Relaxed crystal structures

S (C2/c), relaxed in HSE06+D3:
{"group": "C2/c", "cell": {"a": 12.463, "b": 10.197, "c": 8.162, "beta": 108.06}, "sites": [["S", "8f", 0.0741, 0.1898, 0.0625], ["S", "8f", 0.0762, 0.0373, 0.2298], ["S", "8f", 0.0768, 0.4343, 0.7321], ["S", "8f", 0.1703, 0.4145, 0.3739], ["S", "8f", 0.2089, 0.3017, 0.1938]]}

SF4 (P-421m), relaxed in HSE06+D3:
{"group": "P-42_1m", "cell": {"a": 5.406, "c": 5.809}, "sites": [["S", "2c", 0, 0.5, 0.1585], ["F", "4e", 0.2182, 0.7182, 0.1773], ["F", "4e", 0.3446, 0.8446, 0.6714]]}

SOF2 (Cm), relaxed in HSE06+D3:
{"group": "Cm", "cell": {"a": 8.449, "b": 5.292, "c": 5.021, "beta": 140.29}, "sites": [["S", "2a", 0, 0, 0], ["O", "2a", 1.1063, 0, 0.3964], ["F", "4b", 0.1385, 0.2172, 0.0213]]}

(SOF3)(BF4) (R3), relaxed in HSE06+D3:
{"group": "R3", "cell": {"a": 6.382, "c": 16.123}, "sites": [["S", "3a", 0, 0, 0], ["O", "3a", 0, 0, 0.9147], ["B", "3a", 0, 0, 0.2722], ["F", "3a", 0, 0, 0.1861], ["F", "9b", 0.7805, 0.9707, 0.3017], ["F", "9b", 0.9377, 0.168, 0.041]]}

SiS2F12 (R-3), relaxed in HSE06+D3:
{"group": "R-3", "cell": {"a": 5.511, "c": 25.472}, "sites": [["Si", "3a", 0, 0, 0], ["S", "6c", 0, 0, 0.4103], ["F", "18f", 0.2481, -0.0051, 0.9617], ["F", "18f", 0.0598, 0.2605, 0.4424]]}

(CF4)(SF4) (Cmc21), relaxed in HSE06+D3:
{"group": "Cmc2_1", "cell": {"a": 7.046, "b": 6.805, "c": 13.714}, "sites": [["C", "4a", 0, 0.0042, 0], ["S", "4a", 0, 0.4836, 0.2807], ["F", "4a", 0, 0.1067, 0.5784], ["F", "4a", 0, 0.1905, 0.0251], ["F", "4a", 0, 0.2468, 0.2553], ["F", "4a", 0, 0.2734, 0.792], ["F", "8b", 0.1528, 0.0343, 0.4479], ["F", "8b", 0.1689, 0.4939, 0.7096]]}
